Relaxed structures: Fm-3m CdO(100) on Pnma Ca2GeO4(100)

6 cells of CdO(100) on 2 of Ca2GeO4(100), with [011] along [010]; the film is strained by +4.9% and +1.7% in the plane and −2.8% along its normal. The learned potential PET-MAD placed the film on the substrate, for up to three pairs of terminations. DFT then relaxed up to 6 Å on each side of the interface, with the rest of the substrate held and the rest of the film rigid, and the same atoms of each slab alone.

The interface (32 Ca, 60 Cd, 16 Ge and 124 O atoms), relaxed in r2SCAN+rVV10:
232
Lattice="0 6.7692 0 -10.4742 0 0 0 0 57.6" pbc="T T F"
Ca -7.684 1.692 6.859
Ca -2.446 1.692 6.859
O -6.757 3.599 7.24
O -1.519 3.599 7.24
O -6.757 6.556 7.244
O -1.52 6.556 7.244
Ge -7.42 5.076 7.949
Ge -2.183 5.076 7.949
O -9.137 5.077 8.147
O -3.9 5.077 8.147
O -8.989 1.69 8.552
O -3.752 1.69 8.552
Ca -10.427 3.426 9.052
Ca -5.19 3.426 9.052
Ca -10.427 6.723 9.056
Ca -5.19 6.723 9.056
O -6.658 5.074 9.577
O -1.421 5.074 9.577
O -6.468 1.692 10.064
O -1.231 1.692 10.064
Ge -8.203 1.691 10.182
Ge -2.966 1.691 10.182
O -8.97 0.299 10.933
O -3.733 0.299 10.933
O -8.972 3.083 10.931
O -3.735 3.083 10.931
Ca -7.875 5.076 11.516
Ca -2.638 5.076 11.516
Ca -5.279 1.692 12.197
Ca -0.042 1.692 12.197
O -6.369 3.677 12.838
O -1.132 3.677 12.838
O -6.369 6.477 12.838
O -1.132 6.477 12.838
O -9.088 5.077 13.647
Ge -5.597 5.077 13.608
O -3.851 5.077 13.647
Ge -0.36 5.077 13.608
O -9.364 1.692 14.174
O -4.126 1.692 14.174
Ca -7.856 0 14.702
Ca -2.619 0 14.702
Ca -7.856 3.385 14.702
Ca -2.619 3.385 14.702
O -6.348 5.077 15.23
O -1.111 5.077 15.23
Ge -10.114 1.692 15.796
O -6.623 1.692 15.757
Ge -4.877 1.692 15.796
O -1.386 1.692 15.757
O -9.342 0.292 16.566
O -4.105 0.292 16.566
O -9.342 3.092 16.566
O -4.105 3.092 16.566
Ca -10.432 5.077 17.207
Ca -5.195 5.077 17.207
Ca -7.814 1.692 17.874
Ca -2.577 1.692 17.874
O -6.724 3.677 18.515
O -1.487 3.677 18.515
O -6.724 6.477 18.515
O -1.487 6.477 18.515
O -9.242 5.077 19.324
Ge -7.495 5.077 19.285
O -4.005 5.077 19.324
Ge -2.258 5.077 19.285
O -8.966 1.692 19.851
O -3.729 1.692 19.851
Ca -5.237 0 20.379
Ca 0 0 20.379
Ca -5.237 3.385 20.379
Ca 0 3.385 20.379
O -6.745 5.077 20.907
O -1.508 5.077 20.907
O -6.469 1.692 21.434
O -1.232 1.692 21.434
Ge -8.216 1.692 21.473
Ge -2.979 1.692 21.473
O -8.987 0.292 22.243
O -3.75 0.292 22.243
O -8.987 3.092 22.243
O -3.75 3.092 22.243
Ca -7.898 5.077 22.885
Ca -2.66 5.077 22.885
Ca -5.193 1.693 23.596
Ca -0.077 1.693 23.567
O -6.29 3.697 24.041
O -6.29 6.458 24.041
O -1.173 3.666 24.201
O -1.173 6.488 24.2
Ge -5.546 5.078 24.853
Ge -0.404 5.077 24.907
O -9.136 5.077 24.976
O -3.82 5.078 25.1
O -9.406 1.693 25.554
O -3.909 1.693 25.565
Ca -7.823 0.057 25.822
Ca -7.822 3.33 25.822
Ca -2.541 0.03 26.237
Ca -2.542 3.357 26.238
O -6.474 5.078 26.381
O -6.535 1.693 26.558
O -1.083 5.078 26.571
Ge -4.9 1.693 27.064
Ge -9.9 1.694 27.285
O -1.171 1.694 27.311
O -4.337 0.244 27.893
O -9.026 0.262 27.865
O -9.026 3.125 27.864
O -4.338 3.143 27.893
Ca -9.966 5.078 28.061
Ca -5.407 5.078 28.242
O -6.894 5.078 29.967
Cd -8.182 0.17 30.09
Cd -8.182 3.218 30.09
O -3.364 5.077 30.149
O -6.379 1.693 30.231
O -0.01 5.08 30.163
Cd -1.288 0.091 30.254
Cd -4.576 0.213 30.252
O -9.99 1.696 30.286
Cd -4.579 3.174 30.253
Cd -1.293 3.303 30.255
O -2.808 1.695 30.353
O -8.272 3.419 32.416
Cd -10.008 5.079 32.443
Cd -6.55 5.079 32.363
Cd -3.057 5.079 32.447
O -8.272 6.74 32.415
Cd -9.982 1.695 32.503
Cd -6.53 1.694 32.494
O -4.817 3.399 32.476
O -1.301 3.421 32.514
O -1.301 6.738 32.514
O -4.817 6.759 32.475
Cd -2.973 1.695 32.575
Cd -8.275 0.002 34.744
Cd -4.784 0.002 34.744
Cd -1.293 0.002 34.744
O -10.021 1.695 34.744
O -6.53 1.695 34.744
O -3.038 1.695 34.744
Cd -8.275 3.387 34.744
Cd -4.784 3.387 34.744
Cd -1.293 3.387 34.744
O -10.021 5.079 34.744
O -6.53 5.079 34.744
O -3.038 5.079 34.744
O -8.275 0.002 37.03
O -4.784 0.002 37.03
O -1.293 0.002 37.03
Cd -10.021 1.695 37.03
Cd -6.53 1.695 37.03
Cd -3.038 1.695 37.03
O -8.275 3.387 37.03
O -4.784 3.387 37.03
O -1.293 3.387 37.03
Cd -10.021 5.079 37.03
Cd -6.53 5.079 37.03
Cd -3.038 5.079 37.03
Cd -8.275 0.002 39.317
Cd -4.784 0.002 39.317
Cd -1.293 0.002 39.317
O -10.021 1.695 39.317
O -6.53 1.695 39.317
O -3.038 1.695 39.317
Cd -8.275 3.387 39.317
Cd -4.784 3.387 39.317
Cd -1.293 3.387 39.317
O -10.021 5.079 39.317
O -6.53 5.079 39.317
O -3.038 5.079 39.317
O -8.275 0.002 41.604
O -4.784 0.002 41.604
O -1.293 0.002 41.604
Cd -10.021 1.695 41.604
Cd -6.53 1.695 41.604
Cd -3.038 1.695 41.604
O -8.275 3.387 41.604
O -4.784 3.387 41.604
O -1.293 3.387 41.604
Cd -10.021 5.079 41.604
Cd -6.53 5.079 41.604
Cd -3.038 5.079 41.604
Cd -8.275 0.002 43.89
Cd -4.784 0.002 43.89
Cd -1.293 0.002 43.89
O -10.021 1.695 43.89
O -6.53 1.695 43.89
O -3.038 1.695 43.89
Cd -8.275 3.387 43.89
Cd -4.784 3.387 43.89
Cd -1.293 3.387 43.89
O -10.021 5.079 43.89
O -6.53 5.079 43.89
O -3.038 5.079 43.89
O -8.275 0.002 46.177
O -4.784 0.002 46.177
O -1.293 0.002 46.177
Cd -10.021 1.695 46.177
Cd -6.53 1.695 46.177
Cd -3.038 1.695 46.177
O -8.275 3.387 46.177
O -4.784 3.387 46.177
O -1.293 3.387 46.177
Cd -10.021 5.079 46.177
Cd -6.53 5.079 46.177
Cd -3.038 5.079 46.177
Cd -8.276 0.001 48.449
Cd -4.785 0.001 48.449
Cd -1.293 0.001 48.449
O -10.023 1.694 48.442
O -6.531 1.694 48.442
O -3.04 1.694 48.442
Cd -8.276 3.386 48.449
Cd -4.785 3.386 48.449
Cd -1.293 3.386 48.449
O -10.023 5.078 48.442
O -6.531 5.078 48.442
O -3.04 5.078 48.442
O -8.278 0.001 50.727
O -4.787 0.001 50.727
O -1.296 0.001 50.727
Cd -10.02 1.694 50.705
Cd -6.528 1.694 50.705
Cd -3.037 1.694 50.705
O -8.278 3.386 50.727
O -4.787 3.386 50.727
O -1.296 3.386 50.727
Cd -10.02 5.079 50.705
Cd -6.528 5.079 50.705
Cd -3.037 5.079 50.705

The strained slab of Fm-3m CdO(100) alone (60 Cd and 60 O atoms), relaxed in r2SCAN+rVV10:
120
Lattice="0 6.7692 0 -10.4742 0 0 0 0 33.6" pbc="T T F"
O -9.665 1.79 6.521
O -6.174 1.79 6.523
O -2.683 1.791 6.522
Cd -8.021 3.263 6.546
Cd -4.531 3.264 6.546
Cd -1.039 3.264 6.546
O -10.384 5.175 6.522
O -6.893 5.174 6.521
O -3.402 5.176 6.521
Cd -8.537 6.647 6.546
Cd -5.046 6.648 6.546
Cd -1.554 6.649 6.547
O -8.297 0.016 8.826
O -4.805 0.016 8.826
O -1.314 0.017 8.826
Cd -9.993 1.686 8.818
Cd -6.502 1.686 8.818
Cd -3.01 1.687 8.818
O -8.263 3.401 8.826
O -4.771 3.402 8.826
O -1.28 3.401 8.825
Cd -10.058 5.071 8.818
Cd -6.566 5.07 8.818
Cd -3.075 5.071 8.818
Cd -8.279 0.003 11.09
Cd -4.788 0.003 11.09
Cd -1.296 0.003 11.09
O -10.025 1.695 11.09
O -6.534 1.695 11.09
O -3.042 1.695 11.09
Cd -8.279 3.388 11.09
Cd -4.788 3.388 11.09
Cd -1.296 3.388 11.09
O -10.025 5.08 11.09
O -6.534 5.08 11.09
O -3.042 5.08 11.09
O -8.279 0.003 13.376
O -4.788 0.003 13.376
O -1.296 0.003 13.376
Cd -10.025 1.695 13.376
Cd -6.534 1.695 13.376
Cd -3.042 1.695 13.376
O -8.279 3.388 13.376
O -4.788 3.388 13.376
O -1.296 3.388 13.376
Cd -10.025 5.08 13.376
Cd -6.534 5.08 13.376
Cd -3.042 5.08 13.376
Cd -8.279 0.003 15.663
Cd -4.788 0.003 15.663
Cd -1.296 0.003 15.663
O -10.025 1.695 15.663
O -6.534 1.695 15.663
O -3.042 1.695 15.663
Cd -8.279 3.388 15.663
Cd -4.788 3.388 15.663
Cd -1.296 3.388 15.663
O -10.025 5.08 15.663
O -6.534 5.08 15.663
O -3.042 5.08 15.663
O -8.279 0.003 17.95
O -4.788 0.003 17.95
O -1.296 0.003 17.95
Cd -10.025 1.695 17.95
Cd -6.534 1.695 17.95
Cd -3.042 1.695 17.95
O -8.279 3.388 17.95
O -4.788 3.388 17.95
O -1.296 3.388 17.95
Cd -10.025 5.08 17.95
Cd -6.534 5.08 17.95
Cd -3.042 5.08 17.95
Cd -8.279 0.003 20.236
Cd -4.788 0.003 20.236
Cd -1.296 0.003 20.236
O -10.025 1.695 20.236
O -6.534 1.695 20.236
O -3.042 1.695 20.236
Cd -8.279 3.388 20.236
Cd -4.788 3.388 20.236
Cd -1.296 3.388 20.236
O -10.025 5.08 20.236
O -6.534 5.08 20.236
O -3.042 5.08 20.236
O -8.279 0.003 22.523
O -4.788 0.003 22.523
O -1.296 0.003 22.523
Cd -10.025 1.695 22.523
Cd -6.534 1.695 22.523
Cd -3.042 1.695 22.523
O -8.279 3.388 22.523
O -4.788 3.388 22.523
O -1.296 3.388 22.523
Cd -10.025 5.08 22.523
Cd -6.534 5.08 22.523
Cd -3.042 5.08 22.523
Cd -8.28 0.002 24.795
Cd -4.788 0.002 24.795
Cd -1.297 0.002 24.795
O -10.027 1.694 24.788
O -6.535 1.694 24.788
O -3.044 1.694 24.788
Cd -8.28 3.386 24.795
Cd -4.788 3.386 24.795
Cd -1.297 3.386 24.795
O -10.027 5.079 24.788
O -6.535 5.079 24.788
O -3.044 5.079 24.788
O -8.282 0.002 27.074
O -4.791 0.002 27.074
O -1.299 0.002 27.074
Cd -10.023 1.695 27.052
Cd -6.532 1.695 27.052
Cd -3.04 1.695 27.052
O -8.282 3.387 27.074
O -4.791 3.387 27.074
O -1.299 3.387 27.074
Cd -10.023 5.08 27.052
Cd -6.532 5.08 27.052
Cd -3.04 5.08 27.052
